Relaxed structures from a DFT study of these cases:
- Si in place of one Pt atom 1.0 Å below the Si-terminated PtSi(011) surface; axes b < a < c
- Si in place of one Pt atom 4.0 Å below the Si-terminated PtSi(011) surface; axes b < a < c

They can include metastable forms, forms that only their symmetry keeps from distorting, and reference structures, such as a clean host or a free molecule. Many lattices were held, and may come from another functional. Learned potentials proposed many of the starting structures, and made any amorphous part.

A slab (31 Pt and 33 Si atoms), relaxed in rev-vdW-DF2 with the first 20 atoms held:
64
Lattice="8.9815 0 0 -1.863 8.7861 0 0 0 24.9" pbc="T T F"
Si 0.197 2.176 5.5
Si 5.962 3.749 5.5
Si 3.756 6.569 5.5
Si 0.54 8.143 5.5
Pt 2.426 1.629 6.359
Pt 6.959 1.682 6.359
Pt 5.985 6.022 6.359
Pt 1.537 6.075 6.359
Pt -0.69 4.241 6.709
Pt 3.758 4.189 6.709
Pt -1.664 8.582 6.709
Pt 2.869 8.634 6.709
Si 4.755 2.121 7.567
Si 1.539 3.695 7.567
Si -0.667 6.514 7.567
Si 5.098 8.088 7.567
Si 1.659 0.991 8.597
Si 7.425 2.565 8.597
Si 5.218 5.384 8.597
Si 2.002 6.958 8.597
Pt 3.857 0.475 9.497
Pt 8.394 0.526 9.535
Pt 7.414 4.868 9.5
Pt 2.992 4.914 9.558
Pt 5.212 3.029 9.849
Pt 0.728 3.079 9.762
Pt -0.23 7.431 9.796
Pt 4.289 7.487 9.78
Si 2.971 2.552 10.637
Si 0.764 5.359 10.64
Si 6.524 6.963 10.633
Si 6.185 0.955 10.74
Si -0.163 1.431 11.744
Si 6.584 4.227 11.716
Si 1.197 8.632 11.714
Si 3.44 5.803 11.779
Pt -0.147 3.747 12.466
Pt 3.403 8.136 12.563
Pt -1.017 8.157 12.569
Pt 4.448 3.71 12.697
Pt 2.137 1.917 12.83
Pt 5.709 6.345 12.791
Pt 1.226 6.279 12.874
Pt 6.714 1.827 13.067
Si 2.115 4.147 13.722
Si -1.023 5.849 13.687
Si 4.419 1.439 13.753
Si 5.715 8.517 13.973
Si 7.952 3.211 14.754
Si 1.123 0.341 14.851
Si 2.466 7.472 14.871
Si 4.772 4.537 15.001
Pt 0.213 7.017 15.639
Pt 4.703 6.975 15.602
Pt 1.132 2.614 15.69
Pt 3.422 0.844 15.793
Pt 2.48 5.109 15.837
Pt 6.99 5.204 15.758
Pt 5.908 2.378 15.867
Si 6.814 7.772 16.437
Si 8.229 1.44 16.689
Si 5.546 0.103 16.831
Si 0.21 4.762 16.816
Si 3.502 3.063 16.869

A slab (31 Pt and 33 Si atoms), relaxed in rev-vdW-DF2 with the first 20 atoms held:
64
Lattice="8.9815 0 0 -1.863 8.7861 0 0 0 24.9" pbc="T T F"
Si 0.197 2.176 5.5
Si 5.962 3.749 5.5
Si 3.756 6.569 5.5
Si 0.54 8.143 5.5
Pt 2.426 1.629 6.359
Pt 6.959 1.682 6.359
Pt 5.985 6.022 6.359
Pt 1.537 6.075 6.359
Pt -0.69 4.241 6.709
Pt 3.758 4.189 6.709
Pt -1.664 8.582 6.709
Pt 2.869 8.634 6.709
Si 4.755 2.121 7.567
Si 1.539 3.695 7.567
Si -0.667 6.514 7.567
Si 5.098 8.088 7.567
Si 1.659 0.991 8.597
Si 7.425 2.565 8.597
Si 5.218 5.384 8.597
Si 2.002 6.958 8.597
Pt 3.856 0.464 9.501
Pt 8.385 0.523 9.524
Pt 2.967 4.906 9.493
Pt 7.447 4.856 9.484
Pt 0.734 3.065 9.814
Pt 5.198 3.068 9.802
Pt -0.24 7.426 9.818
Pt 4.283 7.463 9.814
Si 2.988 2.571 10.63
Si 0.752 5.344 10.644
Si 6.522 6.925 10.648
Si 6.165 0.965 10.667
Si 6.748 4.077 11.673
Si 3.378 5.898 11.686
Si 1.178 8.676 11.723
Si -0.118 1.398 11.755
Pt 3.389 8.17 12.608
Pt -0.051 3.645 12.679
Pt -1.016 8.204 12.671
Pt 2.284 1.98 12.831
Pt 4.52 4.057 12.756
Si 5.938 6.153 12.812
Pt 1.209 6.298 12.816
Pt 6.671 1.885 12.866
Si 4.448 1.508 13.752
Si 2.185 4.229 13.77
Si -0.942 5.774 13.802
Si 5.615 8.352 13.782
Si 1.226 0.313 14.921
Si 2.614 7.53 14.927
Si 8.008 3.12 14.967
Si 4.798 4.728 15.129
Pt 1.317 2.65 15.606
Pt 5.73 2.566 15.648
Pt 0.318 6.978 15.63
Pt 3.484 0.826 15.82
Pt 7.953 0.797 15.799
Pt 4.863 7.047 15.835
Pt 2.538 5.241 15.897
Pt 7.073 5.21 15.922
Si 5.695 0.333 16.825
Si 3.491 3.096 16.845
Si 0.336 4.685 16.833
Si 7.136 7.538 16.826
